Relaxed structures from a DFT study of these cases:
- a 2-atom Ni cluster on bare tetragonal W2N(001), of the β-Mo2N type
- a single Ni adatom on bare tetragonal W2N(001), of the β-Mo2N type
- a 3-atom Ni cluster on bare tetragonal W2N(001), of the β-Mo2N type
- a 4-atom Ni cluster on bare tetragonal W2N(001), of the β-Mo2N type
- a 5-atom Ni cluster on bare tetragonal W2N(001), of the β-Mo2N type
- a 6-atom Ni cluster on bare tetragonal W2N(001), of the β-Mo2N type

They can include metastable forms and reference structures, such as a clean host or a free molecule. Learned potentials proposed many of the starting structures, and made any amorphous part.

A slab (N32Ni5W64, net moment 0.5 μB), relaxed in PBEsol with the first 48 atoms held:
101
Lattice="12.1025 0 0 0 12.1025 0 0 0 24.8" pbc="T T F"
W 3.026 0 2
W 9.077 0 2
W 0 3.026 2
W 6.051 3.026 2
W 3.026 6.051 2
W 9.077 6.051 2
W 0 9.077 2
W 6.051 9.077 2
N 4.538 1.513 2.143
N 10.59 1.513 2.143
N 1.513 4.538 2.143
N 7.564 4.538 2.143
N 4.538 7.564 2.143
N 10.59 7.564 2.143
N 1.513 10.59 2.143
N 7.564 10.59 2.143
W 0 0 2.286
W 6.051 0 2.286
W 3.026 3.026 2.286
W 9.077 3.026 2.286
W 0 6.051 2.286
W 6.051 6.051 2.286
W 3.026 9.077 2.286
W 9.077 9.077 2.286
W 1.513 1.513 3.96
W 7.564 1.513 3.96
W 4.538 4.538 3.96
W 10.59 4.538 3.96
W 1.513 7.564 3.96
W 7.564 7.564 3.96
W 4.538 10.59 3.96
W 10.59 10.59 3.96
N 3.026 0 4.103
N 9.077 0 4.103
N 0 3.026 4.103
N 6.051 3.026 4.103
N 3.026 6.051 4.103
N 9.077 6.051 4.103
N 0 9.077 4.103
N 6.051 9.077 4.103
W 4.538 1.513 4.246
W 10.59 1.513 4.246
W 1.513 4.538 4.246
W 7.564 4.538 4.246
W 4.538 7.564 4.246
W 10.59 7.564 4.246
W 1.513 10.59 4.246
W 7.564 10.59 4.246
W 6.077 12.08 6.035
W 0.003 0.004 6.137
N 1.511 1.522 6.084
N 7.565 1.509 6.073
W 9.064 3.027 6.146
W 3.005 3.051 6.064
N 4.536 4.538 6.073
N 10.581 4.542 6.067
W 6.052 6.039 6.144
W 12.086 6.066 6.12
N 1.508 7.57 6.066
N 7.568 7.556 6.067
W 3.026 9.08 6.138
W 9.089 9.063 6.122
N 4.547 10.586 6.083
N 10.596 10.586 6.065
W 12.088 3.037 6.318
W 6.117 3.09 6.302
W 3.013 6.067 6.314
W 9.087 6.064 6.32
W 6.058 9.059 6.317
W 12.085 9.062 6.315
W 2.97 12.045 6.289
W 9.099 12.096 6.313
W 4.546 1.484 7.921
W 1.468 4.587 7.949
W 7.597 10.562 7.946
W 10.595 1.514 7.972
W 7.537 4.518 8.048
W 4.541 7.562 7.972
W 10.589 7.569 7.978
W 1.548 10.63 8.041
W 1.495 1.434 8.121
W 7.621 1.58 8.107
W 4.597 4.577 8.106
W 10.59 4.55 8.062
W 1.508 7.574 8.06
W 7.575 7.571 8.062
W 4.455 10.555 8.121
W 10.594 10.585 8.06
N 6.168 12.013 8.134
N 2.911 3.167 8.169
N 9.133 3.052 8.348
N 6.073 6.104 8.342
N 12.067 6.093 8.347
N 3.01 9.027 8.341
N 9.108 9.052 8.345
N 12.056 12.089 8.337
Ni 3.123 0.086 9.503
Ni 5.961 2.926 9.46
Ni 5.544 0.373 9.826
Ni 3.438 2.492 9.812
Ni 5.004 1.949 11.306

A slab (N32Ni5W64), relaxed in PBEsol with the first 48 atoms held:
101
Lattice="12.1025 0 0 0 12.1025 0 0 0 24.8" pbc="T T F"
W 3.026 0 2
W 9.077 0 2
W 0 3.026 2
W 6.051 3.026 2
W 3.026 6.051 2
W 9.077 6.051 2
W 0 9.077 2
W 6.051 9.077 2
N 4.538 1.513 2.143
N 10.59 1.513 2.143
N 1.513 4.538 2.143
N 7.564 4.538 2.143
N 4.538 7.564 2.143
N 10.59 7.564 2.143
N 1.513 10.59 2.143
N 7.564 10.59 2.143
W 0 0 2.286
W 6.051 0 2.286
W 3.026 3.026 2.286
W 9.077 3.026 2.286
W 0 6.051 2.286
W 6.051 6.051 2.286
W 3.026 9.077 2.286
W 9.077 9.077 2.286
W 1.513 1.513 3.96
W 7.564 1.513 3.96
W 4.538 4.538 3.96
W 10.59 4.538 3.96
W 1.513 7.564 3.96
W 7.564 7.564 3.96
W 4.538 10.59 3.96
W 10.59 10.59 3.96
N 3.026 0 4.103
N 9.077 0 4.103
N 0 3.026 4.103
N 6.051 3.026 4.103
N 3.026 6.051 4.103
N 9.077 6.051 4.103
N 0 9.077 4.103
N 6.051 9.077 4.103
W 4.538 1.513 4.246
W 10.59 1.513 4.246
W 1.513 4.538 4.246
W 7.564 4.538 4.246
W 4.538 7.564 4.246
W 10.59 7.564 4.246
W 1.513 10.59 4.246
W 7.564 10.59 4.246
N 1.538 1.517 6.034
N 7.546 1.512 6.038
N 4.535 10.599 6.043
W 6.03 0.015 6.076
W 12.098 0.01 6.099
W 3.062 3.003 6.077
W 9.076 3.027 6.116
N 4.554 4.518 6.058
N 10.587 4.518 6.091
W 6.021 6.015 6.117
N 1.532 7.533 6.072
N 7.567 7.602 6.068
W 3.069 9.078 6.102
N 10.586 10.626 6.077
W 0.082 5.938 6.195
W 0.061 9.197 6.234
W 9.027 9.16 6.173
W 3.06 0.028 6.298
W 9.08 0.064 6.294
W 12.069 2.939 6.284
W 6.037 2.994 6.313
W 8.953 5.982 6.32
W 3.042 6.055 6.319
W 6.038 9.09 6.298
W 10.718 7.595 7.722
W 1.539 1.458 8.026
W 4.539 1.498 7.969
W 7.529 1.52 8.031
W 10.579 1.486 7.961
W 7.544 4.518 8.039
W 4.478 7.567 8.031
W 1.496 10.599 8.022
W 4.576 10.634 8.038
W 4.456 4.538 8.082
W 7.304 7.435 8.074
W 1.562 7.843 8.097
W 7.646 10.662 8.071
W 1.408 4.337 8.159
W 10.586 4.354 8.179
W 10.602 10.678 8.159
N 0.017 0.044 8.299
N 6.056 0.016 8.318
N 3.048 2.936 8.282
N 9.03 2.945 8.321
N 5.934 5.944 8.347
N 3.128 9.202 8.321
Ni 9.242 6.234 9.028
Ni 9.11 8.704 9.146
Ni 2.748 6.07 9.179
Ni 12.1 6.298 9.276
N 12.075 4.42 9.407
Ni 11.896 8.854 9.426
N 9.052 10.539 9.354

A slab (N32Ni5W64, net moment 1 μB), relaxed in r2SCAN+rVV10 with the first 48 atoms held:
101
Lattice="12.1025 0 0 0 12.1025 0 0 0 24.8" pbc="T T F"
W 3.026 0 2
W 9.077 0 2
W 0 3.026 2
W 6.051 3.026 2
W 3.026 6.051 2
W 9.077 6.051 2
W 0 9.077 2
W 6.051 9.077 2
N 4.538 1.513 2.143
N 10.59 1.513 2.143
N 1.513 4.538 2.143
N 7.564 4.538 2.143
N 4.538 7.564 2.143
N 10.59 7.564 2.143
N 1.513 10.59 2.143
N 7.564 10.59 2.143
W 0 0 2.286
W 6.051 0 2.286
W 3.026 3.026 2.286
W 9.077 3.026 2.286
W 0 6.051 2.286
W 6.051 6.051 2.286
W 3.026 9.077 2.286
W 9.077 9.077 2.286
W 1.513 1.513 3.96
W 7.564 1.513 3.96
W 4.538 4.538 3.96
W 10.59 4.538 3.96
W 1.513 7.564 3.96
W 7.564 7.564 3.96
W 4.538 10.59 3.96
W 10.59 10.59 3.96
N 3.026 0 4.103
N 9.077 0 4.103
N 0 3.026 4.103
N 6.051 3.026 4.103
N 3.026 6.051 4.103
N 9.077 6.051 4.103
N 0 9.077 4.103
N 6.051 9.077 4.103
W 4.538 1.513 4.246
W 10.59 1.513 4.246
W 1.513 4.538 4.246
W 7.564 4.538 4.246
W 4.538 7.564 4.246
W 10.59 7.564 4.246
W 1.513 10.59 4.246
W 7.564 10.59 4.246
W 6.052 0.001 5.885
W 0 0 6.064
N 1.502 1.524 6.08
N 7.556 1.505 6.096
W 9.088 3.037 6.124
W 2.963 3.09 6.136
N 4.528 4.55 6.08
N 10.594 4.543 6.061
W -0.001 6.051 6.105
W 6.051 6.052 6.064
N 1.508 7.56 6.06
N 7.575 7.554 6.08
W 9.141 9.015 6.135
W 3.015 9.066 6.126
N 4.544 10.595 6.088
N 10.601 10.579 6.08
W 9.144 0.068 6.301
W 0.016 3.051 6.341
W 6.119 3.093 6.302
W 2.998 6.037 6.342
W 9.102 6.067 6.34
W 5.981 9.008 6.296
W 12.089 9.05 6.341
W 2.957 12.033 6.296
N 6.034 12.085 7.889
W 10.573 1.423 8.043
W 4.549 1.487 8
W 7.475 4.522 8.043
W 1.492 4.557 7.993
W 10.608 7.544 7.993
W 4.626 7.592 8.041
W 7.538 10.601 7.999
W 1.541 10.678 8.041
W 1.66 1.473 8.104
W 4.575 4.393 8.105
W 10.593 4.542 8.062
W 1.506 7.558 8.062
W 7.524 7.711 8.104
W 4.407 10.459 8.148
W 10.444 10.626 8.105
W 7.705 1.653 8.157
N 6.05 6.054 8.215
N 0.003 12.101 8.214
N 2.961 3.091 8.346
N 9.142 9.012 8.346
N 9.158 3.107 8.353
N 12.101 6.05 8.365
N 2.942 8.994 8.354
Ni 5.996 2.705 9.541
Ni 8.756 12.047 9.541
Ni 3.37 0.057 9.565
Ni 6.108 9.421 9.565
Ni 6.106 0.053 9.793

A slab (N32Ni5W64, net moment 0.4 μB), relaxed in RPBE with the first 48 atoms held:
101
Lattice="12.1025 0 0 0 12.1025 0 0 0 24.8" pbc="T T F"
W 3.026 0 2
W 9.077 0 2
W 0 3.026 2
W 6.051 3.026 2
W 3.026 6.051 2
W 9.077 6.051 2
W 0 9.077 2
W 6.051 9.077 2
N 4.538 1.513 2.143
N 10.59 1.513 2.143
N 1.513 4.538 2.143
N 7.564 4.538 2.143
N 4.538 7.564 2.143
N 10.59 7.564 2.143
N 1.513 10.59 2.143
N 7.564 10.59 2.143
W 0 0 2.286
W 6.051 0 2.286
W 3.026 3.026 2.286
W 9.077 3.026 2.286
W 0 6.051 2.286
W 6.051 6.051 2.286
W 3.026 9.077 2.286
W 9.077 9.077 2.286
W 1.513 1.513 3.96
W 7.564 1.513 3.96
W 4.538 4.538 3.96
W 10.59 4.538 3.96
W 1.513 7.564 3.96
W 7.564 7.564 3.96
W 4.538 10.59 3.96
W 10.59 10.59 3.96
N 3.026 0 4.103
N 9.077 0 4.103
N 0 3.026 4.103
N 6.051 3.026 4.103
N 3.026 6.051 4.103
N 9.077 6.051 4.103
N 0 9.077 4.103
N 6.051 9.077 4.103
W 4.538 1.513 4.246
W 10.59 1.513 4.246
W 1.513 4.538 4.246
W 7.564 4.538 4.246
W 4.538 7.564 4.246
W 10.59 7.564 4.246
W 1.513 10.59 4.246
W 7.564 10.59 4.246
W 6.052 0.001 5.976
N 1.505 1.523 6.132
N 7.559 1.507 6.147
N 4.528 4.546 6.133
N 10.591 4.54 6.12
N 1.512 7.563 6.12
N 7.575 7.557 6.132
N 4.544 10.596 6.148
N 10.597 10.579 6.133
W -0.001 0.001 6.187
W 9.081 3.03 6.209
W 2.985 3.067 6.2
W -0.001 6.051 6.182
W 6.052 6.051 6.187
W 9.118 9.036 6.2
W 3.023 9.074 6.211
W 9.129 0.045 6.362
W 0.013 3.046 6.408
W 6.096 3.077 6.362
W 3.004 6.039 6.408
W 9.098 6.064 6.408
W 6.006 9.025 6.36
W 12.091 9.055 6.408
W 2.974 12.057 6.361
N 6.048 12.099 8.016
W 10.547 1.443 8.139
W 4.542 1.504 8.144
W 7.494 4.496 8.139
W 1.5 4.552 8.093
W 4.608 7.607 8.136
W 10.604 7.551 8.092
W 7.555 10.593 8.144
W 1.556 10.659 8.136
W 1.622 1.458 8.195
W 4.594 4.431 8.197
W 10.604 4.552 8.155
W 1.501 7.552 8.155
W 7.51 7.673 8.195
W 10.482 10.645 8.196
W 7.663 1.612 8.251
W 4.442 10.493 8.251
N 0.001 0 8.399
N 2.961 3.091 8.448
N 6.051 6.052 8.399
N 9.142 9.012 8.447
N 9.15 3.099 8.473
N 0 6.052 8.513
N 2.953 9.004 8.477
Ni 3.339 0.055 9.778
Ni 5.999 2.723 9.762
Ni 6.107 9.391 9.778
Ni 8.774 12.05 9.762
Ni 6.069 0.021 9.927

A slab (N32Ni5W64, net moment 2.5 μB), relaxed in r2SCAN+rVV10 with the first 48 atoms held:
101
Lattice="12.1025 0 0 0 12.1025 0 0 0 24.8" pbc="T T F"
W 3.026 0 2
W 9.077 0 2
W 0 3.026 2
W 6.051 3.026 2
W 3.026 6.051 2
W 9.077 6.051 2
W 0 9.077 2
W 6.051 9.077 2
N 4.538 1.513 2.143
N 10.59 1.513 2.143
N 1.513 4.538 2.143
N 7.564 4.538 2.143
N 4.538 7.564 2.143
N 10.59 7.564 2.143
N 1.513 10.59 2.143
N 7.564 10.59 2.143
W 0 0 2.286
W 6.051 0 2.286
W 3.026 3.026 2.286
W 9.077 3.026 2.286
W 0 6.051 2.286
W 6.051 6.051 2.286
W 3.026 9.077 2.286
W 9.077 9.077 2.286
W 1.513 1.513 3.96
W 7.564 1.513 3.96
W 4.538 4.538 3.96
W 10.59 4.538 3.96
W 1.513 7.564 3.96
W 7.564 7.564 3.96
W 4.538 10.59 3.96
W 10.59 10.59 3.96
N 3.026 0 4.103
N 9.077 0 4.103
N 0 3.026 4.103
N 6.051 3.026 4.103
N 3.026 6.051 4.103
N 9.077 6.051 4.103
N 0 9.077 4.103
N 6.051 9.077 4.103
W 4.538 1.513 4.246
W 10.59 1.513 4.246
W 1.513 4.538 4.246
W 7.564 4.538 4.246
W 4.538 7.564 4.246
W 10.59 7.564 4.246
W 1.513 10.59 4.246
W 7.564 10.59 4.246
W 0.021 6.029 5.95
W 9.055 9.099 5.959
W 6.03 0.022 6.12
N 1.516 1.503 6.071
N 7.559 1.521 6.07
W 3.047 3.005 6.122
N 4.548 4.535 6.071
N 10.604 4.541 6.097
N 1.509 7.549 6.097
N 7.567 7.578 6.096
N 4.529 10.594 6.07
N 10.575 10.586 6.096
W 9.076 3.038 6.152
W 6.065 6.051 6.154
W 3.014 9.079 6.151
W 0.001 12.089 6.152
W 3.047 0.022 6.34
W 9.072 0.018 6.337
W 0.007 3.01 6.338
W 6.031 3.006 6.34
W 3.041 6.045 6.338
W 9.011 5.984 6.313
W 0.069 9.143 6.312
W 6.034 9.083 6.336
W 1.534 4.517 7.946
W 7.543 10.611 7.947
W 4.538 1.513 7.993
W 10.589 1.515 7.973
N 0.092 5.957 7.984
W 4.538 7.565 7.973
W 10.584 7.568 8.044
N 8.981 9.171 7.998
W 1.52 1.524 8.074
W 7.56 1.504 8.073
W 4.529 4.532 8.074
W 7.61 4.585 8.052
W 7.537 7.449 8.148
W 1.467 10.545 8.053
W 4.549 10.594 8.073
W 10.707 10.617 8.148
W 10.481 4.517 8.152
W 1.535 7.675 8.152
N 6.021 0.031 8.363
N 0.029 0.065 8.382
N 3.057 2.996 8.367
N 9.049 2.967 8.382
N 5.988 6.022 8.384
N 3.085 9.104 8.38
Ni 9.253 6.226 9.606
Ni 11.931 8.904 9.605
Ni 11.847 6.315 9.776
Ni 9.354 8.809 9.795
Ni 10.607 7.553 11.171

A slab (N32Ni5W64, net moment 1.5 μB), relaxed in RPBE with the first 48 atoms held:
101
Lattice="12.1025 0 0 0 12.1025 0 0 0 24.8" pbc="T T F"
W 3.026 0 2
W 9.077 0 2
W 0 3.026 2
W 6.051 3.026 2
W 3.026 6.051 2
W 9.077 6.051 2
W 0 9.077 2
W 6.051 9.077 2
N 4.538 1.513 2.143
N 10.59 1.513 2.143
N 1.513 4.538 2.143
N 7.564 4.538 2.143
N 4.538 7.564 2.143
N 10.59 7.564 2.143
N 1.513 10.59 2.143
N 7.564 10.59 2.143
W 0 0 2.286
W 6.051 0 2.286
W 3.026 3.026 2.286
W 9.077 3.026 2.286
W 0 6.051 2.286
W 6.051 6.051 2.286
W 3.026 9.077 2.286
W 9.077 9.077 2.286
W 1.513 1.513 3.96
W 7.564 1.513 3.96
W 4.538 4.538 3.96
W 10.59 4.538 3.96
W 1.513 7.564 3.96
W 7.564 7.564 3.96
W 4.538 10.59 3.96
W 10.59 10.59 3.96
N 3.026 0 4.103
N 9.077 0 4.103
N 0 3.026 4.103
N 6.051 3.026 4.103
N 3.026 6.051 4.103
N 9.077 6.051 4.103
N 0 9.077 4.103
N 6.051 9.077 4.103
W 4.538 1.513 4.246
W 10.59 1.513 4.246
W 1.513 4.538 4.246
W 7.564 4.538 4.246
W 4.538 7.564 4.246
W 10.59 7.564 4.246
W 1.513 10.59 4.246
W 7.564 10.59 4.246
N 1.514 1.504 6.132
N 7.563 1.522 6.132
N 4.548 4.537 6.132
N 10.602 4.538 6.149
W 0.018 6.034 6.053
N 1.513 7.552 6.149
N 7.564 7.576 6.149
W 9.059 9.094 6.055
N 4.529 10.591 6.132
N 10.578 10.59 6.149
W 6.036 0.015 6.197
W 3.041 3.011 6.197
W 9.082 3.038 6.229
W 6.064 6.056 6.229
W 3.013 9.072 6.229
W 12.098 12.09 6.229
W 3.047 0.021 6.406
W 9.071 0.012 6.409
W 0.006 3.014 6.409
W 6.03 3.004 6.406
W 3.038 6.045 6.409
W 9.03 6.005 6.371
W 0.047 9.124 6.371
W 6.039 9.083 6.408
W 4.538 1.513 8.099
W 10.589 1.513 8.084
W 1.532 4.519 8.069
W 7.611 4.586 8.149
N 0.084 5.966 8.145
W 4.539 7.564 8.084
N 8.99 9.163 8.147
W 1.465 10.542 8.149
W 7.543 10.61 8.068
W 1.521 1.523 8.167
W 7.555 1.502 8.167
W 4.528 4.53 8.167
W 10.476 4.533 8.235
W 7.559 7.451 8.235
W 10.59 7.563 8.189
W 1.519 7.678 8.235
W 4.549 10.598 8.167
W 10.704 10.595 8.235
N 6.022 0.03 8.508
N 0.027 0.059 8.506
N 3.054 2.997 8.507
N 9.05 2.967 8.507
N 5.993 6.024 8.507
N 3.084 9.104 8.506
Ni 9.232 6.205 9.828
Ni 11.95 8.924 9.828
Ni 11.857 6.306 9.987
Ni 9.334 8.828 9.986
Ni 10.59 7.561 11.435

A slab (N32Ni6W64, net moment 1.2 μB), relaxed in PBEsol with the first 48 atoms held:
102
Lattice="12.1025 0 0 0 12.1025 0 0 0 24.8" pbc="T T F"
W 3.026 0 2
W 9.077 0 2
W 0 3.026 2
W 6.051 3.026 2
W 3.026 6.051 2
W 9.077 6.051 2
W 0 9.077 2
W 6.051 9.077 2
N 4.538 1.513 2.143
N 10.59 1.513 2.143
N 1.513 4.538 2.143
N 7.564 4.538 2.143
N 4.538 7.564 2.143
N 10.59 7.564 2.143
N 1.513 10.59 2.143
N 7.564 10.59 2.143
W 0 0 2.286
W 6.051 0 2.286
W 3.026 3.026 2.286
W 9.077 3.026 2.286
W 0 6.051 2.286
W 6.051 6.051 2.286
W 3.026 9.077 2.286
W 9.077 9.077 2.286
W 1.513 1.513 3.96
W 7.564 1.513 3.96
W 4.538 4.538 3.96
W 10.59 4.538 3.96
W 1.513 7.564 3.96
W 7.564 7.564 3.96
W 4.538 10.59 3.96
W 10.59 10.59 3.96
N 3.026 0 4.103
N 9.077 0 4.103
N 0 3.026 4.103
N 6.051 3.026 4.103
N 3.026 6.051 4.103
N 9.077 6.051 4.103
N 0 9.077 4.103
N 6.051 9.077 4.103
W 4.538 1.513 4.246
W 10.59 1.513 4.246
W 1.513 4.538 4.246
W 7.564 4.538 4.246
W 4.538 7.564 4.246
W 10.59 7.564 4.246
W 1.513 10.59 4.246
W 7.564 10.59 4.246
W 0.021 6.029 5.966
W 9.063 9.111 5.979
W 6.031 0.019 6.123
N 1.519 1.506 6.07
N 7.556 1.518 6.063
W 3.046 3.004 6.125
W 9.095 3.019 6.127
N 4.551 4.537 6.066
N 10.601 4.534 6.081
N 1.512 7.554 6.083
N 7.564 7.568 6.075
W 3.011 9.084 6.147
N 4.532 10.589 6.068
N 10.58 10.592 6.09
W 12.099 12.096 6.148
W 6.072 6.037 6.169
W 3.038 0.013 6.319
W 9.08 0.027 6.32
W 6.026 3.01 6.322
W 12.096 3.005 6.321
W 3.034 6.046 6.312
W 9.027 6.005 6.287
W 0.061 9.133 6.291
W 6.041 9.073 6.325
W 1.52 4.523 7.946
W 7.523 10.628 7.941
W 4.53 1.5 7.983
W 10.582 1.509 7.982
N 0.085 5.98 8.007
W 4.516 7.553 7.983
W 10.608 7.555 8.002
W 1.507 1.512 8.065
W 7.55 1.529 8.057
W 4.454 4.478 8.066
W 10.484 4.541 8.123
W 7.604 4.561 8.057
W 7.691 7.6 8.136
W 1.564 7.665 8.123
N 9.008 9.222 8.051
W 1.459 10.547 8.052
W 4.546 10.598 8.061
W 10.706 10.616 8.132
N 6.025 0.039 8.346
N 9.064 2.982 8.336
N 5.863 6.015 8.323
N 0.022 0.056 8.363
N 3.011 2.963 8.359
N 3.069 9.131 8.359
Ni 11.966 8.899 9.597
Ni 9.287 6.205 9.671
Ni 11.826 6.311 9.786
Ni 9.457 8.83 9.806
Ni 6.907 6.153 9.861
Ni 10.642 7.563 11.199

A slab (N32Ni6W64, net moment 0.4 μB), relaxed in PBEsol with the first 48 atoms held:
102
Lattice="12.1025 0 0 0 12.1025 0 0 0 24.8" pbc="T T F"
W 3.026 0 2
W 9.077 0 2
W 0 3.026 2
W 6.051 3.026 2
W 3.026 6.051 2
W 9.077 6.051 2
W 0 9.077 2
W 6.051 9.077 2
N 4.538 1.513 2.143
N 10.59 1.513 2.143
N 1.513 4.538 2.143
N 7.564 4.538 2.143
N 4.538 7.564 2.143
N 10.59 7.564 2.143
N 1.513 10.59 2.143
N 7.564 10.59 2.143
W 0 0 2.286
W 6.051 0 2.286
W 3.026 3.026 2.286
W 9.077 3.026 2.286
W 0 6.051 2.286
W 6.051 6.051 2.286
W 3.026 9.077 2.286
W 9.077 9.077 2.286
W 1.513 1.513 3.96
W 7.564 1.513 3.96
W 4.538 4.538 3.96
W 10.59 4.538 3.96
W 1.513 7.564 3.96
W 7.564 7.564 3.96
W 4.538 10.59 3.96
W 10.59 10.59 3.96
N 3.026 0 4.103
N 9.077 0 4.103
N 0 3.026 4.103
N 6.051 3.026 4.103
N 3.026 6.051 4.103
N 9.077 6.051 4.103
N 0 9.077 4.103
N 6.051 9.077 4.103
W 4.538 1.513 4.246
W 10.59 1.513 4.246
W 1.513 4.538 4.246
W 7.564 4.538 4.246
W 4.538 7.564 4.246
W 10.59 7.564 4.246
W 1.513 10.59 4.246
W 7.564 10.59 4.246
N 10.596 10.6 6.044
W 0.005 0.016 6.127
W 6.033 0 6.122
N 1.524 1.501 6.064
N 7.571 1.515 6.064
W 3.026 3.002 6.113
N 4.539 4.524 6.06
N 10.599 4.526 6.051
W 6.029 6.014 6.098
W 12.083 6.074 6.135
N 1.503 7.563 6.064
N 7.588 7.561 6.107
W 3.019 9.086 6.119
W 9.069 9.095 6.066
N 4.532 10.592 6.074
W 9.067 3.043 6.167
W 3.041 0.009 6.322
W 9.12 0.031 6.299
W 0.033 3.015 6.306
W 6.019 2.958 6.305
W 3 6.022 6.298
W 0.058 9.14 6.294
W 6.055 9.099 6.298
W 9.102 6.033 6.361
W 4.54 1.493 7.978
W 10.59 1.552 7.986
W 7.534 4.43 8.015
W 1.567 4.504 7.968
W 4.492 4.47 8.048
W 4.44 7.594 8.017
W 10.655 7.74 8.027
W 1.551 10.599 7.969
W 7.613 10.566 8.037
W 10.711 10.708 8.043
W 7.563 1.415 8.063
W 1.536 1.509 8.06
W 10.717 4.489 8.11
W 7.17 7.407 8.122
W 1.52 7.562 8.068
W 4.611 10.546 8.1
N 9.232 9.231 8.201
N 6.024 0.007 8.317
N 5.872 5.91 8.313
N 0.155 5.981 8.323
N 2.992 9.121 8.307
N 0.063 0.066 8.359
N 9.043 2.916 8.411
N 3.026 2.969 8.355
Ni 8.989 6.16 9.016
Ni 6.203 9.105 9.479
Ni 8.619 8.399 9.772
Ni 11.216 6.2 9.886
Ni 9.229 4.083 9.968
Ni 9.357 6.413 11.16

A slab (N32Ni6W64), relaxed in PBEsol with the first 48 atoms held:
102
Lattice="12.1025 0 0 0 12.1025 0 0 0 24.8" pbc="T T F"
W 3.026 0 2
W 9.077 0 2
W 0 3.026 2
W 6.051 3.026 2
W 3.026 6.051 2
W 9.077 6.051 2
W 0 9.077 2
W 6.051 9.077 2
N 4.538 1.513 2.143
N 10.59 1.513 2.143
N 1.513 4.538 2.143
N 7.564 4.538 2.143
N 4.538 7.564 2.143
N 10.59 7.564 2.143
N 1.513 10.59 2.143
N 7.564 10.59 2.143
W 0 0 2.286
W 6.051 0 2.286
W 3.026 3.026 2.286
W 9.077 3.026 2.286
W 0 6.051 2.286
W 6.051 6.051 2.286
W 3.026 9.077 2.286
W 9.077 9.077 2.286
W 1.513 1.513 3.96
W 7.564 1.513 3.96
W 4.538 4.538 3.96
W 10.59 4.538 3.96
W 1.513 7.564 3.96
W 7.564 7.564 3.96
W 4.538 10.59 3.96
W 10.59 10.59 3.96
N 3.026 0 4.103
N 9.077 0 4.103
N 0 3.026 4.103
N 6.051 3.026 4.103
N 3.026 6.051 4.103
N 9.077 6.051 4.103
N 0 9.077 4.103
N 6.051 9.077 4.103
W 4.538 1.513 4.246
W 10.59 1.513 4.246
W 1.513 4.538 4.246
W 7.564 4.538 4.246
W 4.538 7.564 4.246
W 10.59 7.564 4.246
W 1.513 10.59 4.246
W 7.564 10.59 4.246
N 4.543 4.543 6.049
W 12.095 12.096 5.951
W 6.05 0.003 6.095
N 1.513 1.513 6.069
N 7.557 1.521 6.064
W 3.033 3.032 6.104
W 9.046 3.055 6.12
N 10.581 4.545 6.062
W 0.003 6.05 6.094
W 6.046 6.046 6.106
N 1.521 7.556 6.063
N 7.559 7.559 6.054
W 3.055 9.046 6.12
W 9.056 9.056 6.105
N 4.545 10.581 6.062
N 10.596 10.595 6.096
W 3.074 0.048 6.294
W 0.048 3.074 6.294
W 6.074 3.058 6.311
W 9.045 6.031 6.306
W 3.059 6.073 6.311
W 6.03 9.045 6.306
W 12.079 9.049 6.305
W 9.05 12.081 6.302
N 0.094 0.093 7.978
W 4.536 1.477 8.018
W 1.478 4.535 8.018
W 7.561 4.55 7.977
W 4.56 4.559 8.043
W 7.532 7.534 8.045
W 10.634 7.527 8.015
W 4.55 7.559 7.977
W 7.527 10.635 8.015
W 7.649 1.493 8.085
W 10.655 1.534 8.055
W 10.603 4.465 8.085
W 1.494 7.646 8.084
W 10.37 10.38 8.132
W 4.464 10.6 8.085
W 1.535 10.658 8.054
N 6.048 0.007 8.243
W 1.641 1.641 8.173
N 0.007 6.049 8.243
N 3.12 3.119 8.302
N 9.021 3.079 8.303
N 6.045 6.045 8.349
N 3.079 9.019 8.303
N 8.959 8.958 8.32
Ni 9.247 0.016 9.4
Ni 0.013 9.248 9.386
Ni 2.958 0.015 9.492
Ni 0.015 2.957 9.492
Ni 11.704 11.706 9.732
Ni 1.165 1.164 10.456
